Relaxed surfaces of Pr2MnN3 (Immm)

Miller indices refer to the conventional cell with roughly a = 3.6 Å, b = 3.8 Å, c = 12.8 Å. A slab's termination, or an adsorbate's site, needn't be the most stable one. Unless it was free, the lattice is the bulk crystal's, which may come from another functional.

A (001) slab with N4Pr4 beyond the crystal's formula (2 Mn, 10 N and 8 Pr atoms), relaxed in r2SCAN+rVV10:
20
Lattice="5.2454 0 0 0.4333 5.2277 0 0 0 24.5295" pbc="T T F"
Pr 0 0 7.85
Pr 2.839 2.614 7.85
N 2.623 0 7.935
N 0.217 2.614 7.935
N 0 0 10.224
N 2.839 2.614 10.224
Pr 2.623 0 10.37
Pr 0.217 2.614 10.37
Mn 0 0 12.265
N 1.42 1.307 12.265
Mn 2.839 2.614 12.265
N 4.259 3.921 12.265
Pr 2.623 0 14.159
Pr 0.217 2.614 14.159
N 0 0 14.305
N 2.839 2.614 14.305
N 2.623 0 16.594
N 0.217 2.614 16.594
Pr 0 0 16.68
Pr 2.839 2.614 16.68

A (001) slab with N10Pr8 beyond the crystal's formula (4 Mn, 22 N and 16 Pr atoms, net moment 3.5 μB), relaxed in r2SCAN+rVV10:
42
Lattice="5.2456 0 0 -0.8667 10.4549 0 0 0 28.3545" pbc="T T F"
N -0.644 7.842 8.655
Pr 1.976 7.834 9.74
Pr 5.174 0.142 9.753
N -0.215 2.614 9.841
Pr 2.411 2.605 9.803
Pr -0.36 5.083 9.753
N 2.146 5.268 9.83
N 1.792 10.451 9.832
N -0.646 7.841 9.918
N 5.235 0.007 12.121
N 2.407 2.614 12.129
N -0.423 5.217 12.123
N 1.974 7.842 12.113
Pr -0.215 2.613 12.347
Pr 2.198 5.237 12.307
Pr 1.748 10.447 12.307
Pr -0.649 7.842 12.365
Mn 5.23 0 14.179
N 3.817 1.302 14.177
Mn 2.406 2.614 14.177
N 0.996 3.926 14.178
Mn -0.418 5.228 14.176
N 3.408 6.55 14.176
Mn 1.973 7.841 14.177
N 0.537 9.132 14.178
Pr 5.028 2.614 16.007
Pr 2.198 5.235 16.047
Pr 4.595 7.84 15.989
Pr 1.748 10.445 16.047
N 5.235 0.01 16.232
N 2.405 2.613 16.225
N -0.423 5.22 16.233
N 1.972 7.84 16.242
N 4.591 7.841 18.436
N 5.027 2.614 18.514
N 2.154 5.231 18.523
N 1.8 10.414 18.525
Pr 5.172 0.144 18.602
Pr 2.402 2.622 18.552
Pr -0.362 5.085 18.601
Pr 1.97 7.849 18.615
N 4.59 7.84 19.7

A (001) slab (4 Mn, 12 N and 8 Pr atoms), relaxed in r2SCAN+rVV10:
24
Lattice="5.2454 0 0 0.4333 5.2277 0 0 0 25.9985" pbc="T T F"
N 0 0 7.806
N 2.839 2.614 7.806
Pr 2.623 0 7.907
Pr 0.217 2.614 7.907
Mn 0 0 9.787
N 1.42 1.307 9.78
Mn 2.839 2.614 9.787
N 4.259 3.921 9.78
Pr 2.623 0 11.712
Pr 0.217 2.614 11.712
N 0 0 11.827
N 2.839 2.614 11.827
N 2.623 0 14.171
N 0.217 2.614 14.171
Pr 0 0 14.286
Pr 2.839 2.614 14.286
Mn 2.623 0 16.211
N 4.042 1.307 16.219
Mn 0.217 2.614 16.211
N 1.636 3.921 16.219
Pr 0 0 18.092
Pr 2.839 2.614 18.092
N 2.623 0 18.192
N 0.217 2.614 18.192

A (001) slab with Mn2N2Pr4 beyond the crystal's formula (8 Mn, 20 N and 16 Pr atoms), relaxed in r2SCAN+rVV10:
44
Lattice="7.1052 0 0 -0.0003 7.7186 0 0 0 25.9985" pbc="T T F"
N 0.001 0 7.776
N 3.554 0 7.776
Pr 1.777 1.746 7.957
Pr 5.33 1.746 7.957
Pr 1.777 5.975 7.957
Pr 5.33 5.975 7.957
N 0.001 1.966 9.693
N 3.554 1.966 9.693
N 0.001 5.754 9.695
N 3.554 5.754 9.695
Mn 0.001 0.001 9.819
Mn 3.554 0.001 9.819
Mn 0 3.859 9.946
Mn 3.553 3.859 9.946
Pr 1.777 1.901 11.688
Pr 5.329 1.901 11.688
Pr 1.777 5.818 11.685
Pr 5.33 5.818 11.685
N 0 0.005 11.81
N 3.553 0.005 11.81
N 3.551 3.853 11.866
N 7.104 3.853 11.866
N 1.777 5.795 14.132
N 5.33 5.795 14.132
N 1.776 1.924 14.188
N 5.328 1.924 14.188
Pr -0.001 0.029 14.31
Pr 3.552 0.029 14.31
Pr 3.551 3.83 14.314
Pr 7.104 3.83 14.314
Mn 1.776 5.789 16.052
Mn 5.328 5.789 16.052
Mn 1.775 1.928 16.179
Mn 5.327 1.928 16.179
N 1.774 3.895 16.303
N 5.327 3.895 16.303
N 1.775 7.682 16.306
N 5.327 7.682 16.306
Pr 3.552 0.184 18.042
Pr 7.104 0.184 18.042
Pr 3.552 3.673 18.041
Pr 7.104 3.673 18.041
N 1.775 1.929 18.223
N 5.328 1.929 18.223
